Relaxed crystal structures

Sc(OH)2Br (P63/mmc), relaxed in r2SCAN+rVV10:
{"group": "P6_3/mmc", "cell": {"a": 3.587, "c": 12.462}, "sites": [["Sc", "2a", 0, 0, 0], ["O", "4f", "1/3", "2/3", 0.0627], ["H", "4f", "1/3", "2/3", 0.1412], ["Br", "2b", 0, 0, 0.25]]}

Sc(OH)2Br (C2/m), relaxed in r2SCAN+rVV10:
{"group": "C2/m", "cell": {"a": 5.88, "b": 11.005, "c": 5.511, "beta": 102.94}, "sites": [["Sc", "4g", 0, 0.1881, 0], ["Br", "4i", 0.2176, 0, 0.2909], ["O", "8j", 0.242, 0.3038, 0.2015], ["H", "8j", 0.2219, 0.3572, 0.3342]]}

Sc(OH)2Br (P21/m), relaxed in r2SCAN+rVV10:
{"group": "P2_1/m", "cell": {"a": 7.604, "b": 3.381, "c": 6.506, "beta": 101.59}, "sites": [["Sc", "2e", -0.1851, 0.25, 0.0458], ["O", "2e", -0.0035, 0.75, 0.1592], ["O", "2e", -0.3196, 0.75, -0.0858], ["Br", "2e", -0.2845, 0.25, 0.404], ["H", "2e", 0.0536, 0.75, 0.308], ["H", "2e", -0.4211, 0.75, -0.2041]]}

Sc(OH)2Br (P21/m), relaxed in r2SCAN+rVV10:
{"group": "P2_1/m", "cell": {"a": 6.025, "b": 3.396, "c": 6.804, "beta": 103.46}, "sites": [["Sc", "2e", -0.2257, 0.25, 0.0893], ["O", "2e", 0.0399, 0.75, 0.1484], ["O", "2e", -0.3899, 0.75, -0.0817], ["Br", "2e", -0.2816, 0.75, 0.4083], ["H", "2e", 0.1202, 0.75, 0.2898], ["H", "2e", -0.37, 0.75, -0.219]]}

Sc(OH)2Br (P21/m), relaxed in r2SCAN:
{"group": "P2_1/m", "cell": {"a": 6.061, "b": 3.406, "c": 6.906, "beta": 103.17}, "sites": [["Sc", "2e", -0.2265, 0.25, 0.0876], ["O", "2e", 0.0393, 0.75, 0.1463], ["O", "2e", -0.3891, 0.75, -0.0799], ["Br", "2e", -0.2826, 0.75, 0.4023], ["H", "2e", 0.1172, 0.75, 0.2855], ["H", "2e", -0.3706, 0.75, -0.2154]]}

Sc(OH)2Br (C2/m), relaxed in r2SCAN:
{"group": "C2/m", "cell": {"a": 5.91, "b": 11.057, "c": 5.669, "beta": 103.53}, "sites": [["Sc", "4g", 0, 0.1878, 0], ["Br", "4i", 0.2121, 0, 0.2901], ["O", "8j", 0.243, 0.3038, 0.1947], ["H", "8j", 0.2242, 0.3568, 0.3239]]}

Sc(OH)2Br (P-3m1), relaxed in r2SCAN+rVV10:
{"group": "P-3m1", "cell": {"a": 7.14, "c": 5.909}, "sites": [["Sc", "3e", 0.5, 0, 0], ["Br", "2d", "1/3", "2/3", 0.6774], ["Br", "1b", 0, 0, 0.5], ["O", "6i", 0.1976, 0.8024, 0.1361], ["H", "6i", 0.1337, 0.8663, 0.2328]]}

Sc(OH)2Br (P21/c), relaxed in r2SCAN+rVV10:
{"group": "P2_1/c", "cell": {"a": 5.624, "b": 10.117, "c": 6.159, "beta": 97.65}, "sites": [["Sc", "4e", 0.0085, 0.1595, 0.0287], ["Br", "4e", 0.3135, 0.355, -0.0777], ["O", "4e", -0.1593, 0.2192, -0.2674], ["O", "4e", 0.2013, -0.0005, -0.0731], ["H", "4e", -0.3096, 0.1797, -0.3317], ["H", "4e", 0.3138, 0.0012, -0.1785]]}

Sc(OH)2Br (Pna21), relaxed in r2SCAN+rVV10:
{"group": "Pna2_1", "cell": {"a": 6.192, "b": 9.481, "c": 5.5}, "sites": [["Sc", "4a", -0.031, 0.1479, 0], ["Br", "4a", 0.1063, 0.369, 0.2935], ["O", "4a", 0.2476, 0.2136, -0.1617], ["O", "4a", 0.1007, 0.0013, 0.2432], ["H", "4a", 0.2865, 0.1754, -0.3189], ["H", "4a", 0.2436, -0.0201, 0.1794]]}

Sc(OH)2Br (P21/c), relaxed in r2SCAN+rVV10:
{"group": "P2_1/c", "cell": {"a": 6.391, "b": 8.001, "c": 6.938, "beta": 87.36}, "sites": [["Sc", "2a", 0, 0, 0], ["Sc", "2c", 0, 0, 0.5], ["Br", "4e", 0.3214, 0.0692, 0.2413], ["O", "4e", -0.1692, -0.0378, 0.2553], ["O", "4e", -0.0955, 0.2489, 0.0161], ["H", "4e", -0.2544, -0.1384, 0.2601], ["H", "4e", -0.213, 0.2458, 0.1096]]}

Sc(OH)2Br (C2/c), relaxed in r2SCAN+rVV10:
{"group": "C2/c", "cell": {"a": 6.135, "b": 10.304, "c": 11.252, "beta": 81.84}, "sites": [["Sc", "4e", 0, 0.1964, 0.25], ["Sc", "4e", 0, 0.8796, 0.25], ["Br", "8f", 0.1278, 0.3744, 0.4094], ["O", "8f", 0.316, 0.2464, 0.1695], ["O", "8f", 0.0816, 0.0416, 0.347], ["H", "8f", 0.3856, 0.1979, 0.1008], ["H", "8f", 0.1721, 0.0429, 0.4105]]}

Sc(OH)2Br (Cc), relaxed in r2SCAN+rVV10:
{"group": "Cc", "cell": {"a": 7.599, "b": 9.203, "c": 6.384, "beta": 132.31}, "sites": [["Sc", "4a", 0, -0.1015, 0], ["Br", "4a", 0.3208, 0.1008, 0.4153], ["O", "4a", -0.1251, -0.0516, 0.1907], ["O", "4a", 0.1749, -0.2928, 0.2064], ["H", "4a", -0.2623, -0.1082, 0.1237], ["H", "4a", 0.0566, -0.3691, 0.1313]]}

Sc2O(OH)2Br2·H2O (P-1), relaxed in r2SCAN+rVV10:
{"group": "P-1", "cell": {"a": 9.701, "b": 6.751, "c": 6.273, "alpha": 99.23, "beta": 117.41, "gamma": 64.19}, "sites": [["Sc", "2i", 0.1473, 0.0463, 0.2074], ["Sc", "2i", 0.1552, -0.4195, 0.216], ["O", "2i", -0.0082, -0.0992, 0.1614], ["O", "2i", -0.0004, 0.4079, 0.1705], ["O", "2i", 0.3066, -0.2791, 0.23], ["O", "2i", 0.1785, 0.0973, 0.579], ["Br", "2i", 0.3797, 0.1638, 0.1942], ["Br", "2i", 0.2886, -0.4659, 0.6844], ["H", "2i", -0.0673, 0.4479, 0.2616], ["H", "2i", 0.4228, -0.3472, 0.2483], ["H", "2i", 0.1259, 0.0635, 0.6624], ["H", "2i", 0.2696, 0.1334, 0.7037]]}

Sc(OH)2Br (P42212), relaxed in r2SCAN+rVV10:
{"group": "P4_22_12", "cell": {"a": 5.284, "c": 11.104}, "sites": [["Sc", "4c", 0, 0, 0.2024], ["Br", "4e", 0.2295, 0.2295, 0], ["O", "8g", 0.1958, 0.2441, 0.3102], ["H", "8g", 0.1014, 0.2724, 0.3843]]}

Sc(OH)2Br (Pnma), relaxed in r2SCAN+rVV10:
{"group": "Pnma", "cell": {"a": 13.227, "b": 3.397, "c": 6.024}, "sites": [["Sc", "4c", 0.0446, 0.25, -0.2494], ["O", "4c", 0.0742, 0.75, 0.0012], ["O", "4c", -0.041, 0.75, -0.3684], ["Br", "4c", 0.2042, 0.75, -0.3889], ["H", "4c", 0.1447, 0.75, 0.0458], ["H", "4c", -0.1099, 0.75, -0.3128]]}

ScOBr·H2O (P21/m), relaxed in r2SCAN+rVV10:
{"group": "P2_1/m", "cell": {"a": 5.946, "b": 3.482, "c": 8.413, "beta": 108.99}, "sites": [["Sc", "2e", 0.1946, 0.25, 0.1276], ["O", "2e", 0.5759, 0.25, 0.2061], ["O", "2e", 0.8309, 0.25, 0.0069], ["H", "2e", 0.6763, 0.25, 0.3231], ["H", "2e", 0.6812, 0.25, 0.1337], ["Br", "2e", 0.825, 0.25, 0.6286]]}

Sc2O(OH)2Br2·H2O (P-1), relaxed in r2SCAN+rVV10:
{"group": "P-1", "cell": {"a": 8.82, "b": 6.701, "c": 6.297, "alpha": 80.58, "beta": 116.26, "gamma": 95.31}, "sites": [["Sc", "2i", 0.1347, 0.1172, 0.198], ["Sc", "2i", 0.16, -0.3931, 0.2253], ["O", "2i", 0.009, -0.1594, 0.1633], ["O", "2i", -0.0197, 0.3597, 0.1682], ["O", "2i", 0.2902, 0.3696, 0.2195], ["O", "2i", 0.1748, 0.0718, 0.5777], ["Br", "2i", 0.3823, -0.0971, 0.1927], ["Br", "2i", 0.3054, -0.4333, 0.6904], ["H", "2i", -0.0997, 0.3583, 0.2389], ["H", "2i", 0.4032, 0.3769, 0.229], ["H", "2i", 0.1147, 0.1327, 0.6494], ["H", "2i", 0.2854, 0.0383, 0.7065]]}

Sc(OH)2Br (Pcca), relaxed in r2SCAN+rVV10:
{"group": "Pcca", "cell": {"a": 5.573, "b": 5.4, "c": 11.241}, "sites": [["Sc", "4d", 0.25, 0, 0.0718], ["Br", "4c", 0, 0.26, 0.25], ["O", "8f", 0.0562, 0.2058, -0.048], ["H", "8f", 0.1367, 0.31, -0.1052]]}

Sc(OH)2Br (P-1), relaxed in r2SCAN+rVV10:
{"group": "P-1", "cell": {"a": 3.742, "b": 6.346, "c": 6.567, "alpha": 97.28, "beta": 90.95, "gamma": 106.54}, "sites": [["Sc", "2i", 0.1329, 0.2581, 0.4368], ["O", "2i", 0.0534, 0.0726, 0.6808], ["O", "2i", 0.306, 0.6245, 0.4205], ["H", "2i", 0.1321, 0.1219, 0.8242], ["H", "2i", 0.3123, 0.6582, 0.2801], ["Br", "2i", 0.3641, 0.7109, 0.8805]]}
